Relaxed structures: In0.0625Ga0.9375As/AlAs0.25P0.75 on GaAs(001)

Each layer is strained to the substrate's lattice, and an alloy is one quasirandom cell.

A superlattice of the two layers (Al24As30Ga22In2P18), relaxed in r2SCAN:
96
Lattice="7.9917 0 0 0 7.9917 0 0 0 33.2199" pbc="T T T"
Ga 3.997 0.002 0.709
Ga 4.007 3.996 0.732
In 0.001 7.956 0.733
Ga 7.98 4.033 0.755
As 2.004 4.004 2.156
As 5.987 4.004 2.177
As 2.097 7.991 2.229
As 5.897 7.991 2.231
Ga 2.013 2.016 3.595
Ga 5.979 2.011 3.603
Ga 2.025 5.982 3.607
Ga 5.967 5.986 3.615
As 0.002 1.998 5
As 3.994 2.01 5.026
As 0.002 5.998 4.999
As 3.994 5.985 5.044
Ga 0.001 0.001 6.425
Ga 3.995 0.005 6.439
Ga 0.001 3.998 6.42
Ga 3.996 3.993 6.432
As 2.009 3.996 7.829
As 5.984 3.995 7.83
As 1.996 0.002 7.853
As 5.996 0.002 7.853
Ga 2.013 2.012 9.254
Ga 5.979 2.013 9.256
Ga 2.013 5.981 9.252
Ga 5.979 5.98 9.254
As 0.002 2.083 10.622
As 0.002 5.909 10.623
As 3.994 1.994 10.703
As 3.994 5.998 10.703
In 0 0.001 12.141
Ga 3.996 0 12.141
Ga 0.005 3.995 12.117
Ga 3.992 3.996 12.12
As 5.994 3.995 13.532
As 5.902 0.001 13.649
As 1.998 3.995 13.553
As 2.09 0.002 13.65
Ga 2.017 2.02 15.017
Ga 5.975 2.032 14.999
Ga 2.012 5.972 15.01
Ga 5.979 5.959 14.995
As 4.006 2.03 16.446
As 7.983 2.011 16.408
As 4.004 5.96 16.429
As 7.983 5.98 16.409
Al 7.945 0.001 17.804
Al 4.041 7.982 17.797
Al 3.999 4.005 17.877
Al 7.988 3.994 17.851
P 1.997 4.001 19.18
P 5.995 4.001 19.184
As 2.003 7.986 19.159
P 5.988 7.985 19.17
Al 2.039 2.035 20.52
Al 5.954 1.997 20.489
Al 1.998 5.957 20.541
Al 5.993 5.993 20.511
P 4.002 5.987 21.842
P 7.985 5.988 21.842
P 4.003 2.003 21.866
As 7.985 2.001 21.865
Al 4.002 4.01 23.182
Al 7.986 4.047 23.214
Al 0 7.938 23.203
Al 3.996 7.977 23.172
P 2.004 4.019 24.513
P 5.988 4.02 24.511
P 2.002 7.966 24.506
P 5.989 7.966 24.504
Al 1.994 1.993 25.789
Al 5.997 1.999 25.779
Al 2 5.997 25.868
Al 5.991 5.991 25.859
As 4.002 1.993 27.182
As 7.985 2 27.2
P 4.002 5.997 27.175
P 7.985 5.989 27.195
Al 3.999 4.048 28.529
Al 4.036 7.938 28.541
Al 7.988 4.041 28.577
Al 7.949 7.945 28.558
P 2.028 4.02 29.865
P 5.964 4.018 29.868
As 2.006 7.967 29.917
P 5.983 7.966 29.915
Al 5.931 2.018 31.179
Al 2.063 2.061 31.215
Al 5.972 5.967 31.244
Al 2.019 5.929 31.28
As 7.983 2.103 32.499
P 7.983 5.885 32.518
P 4.006 2.01 32.593
P 4.004 5.982 32.611
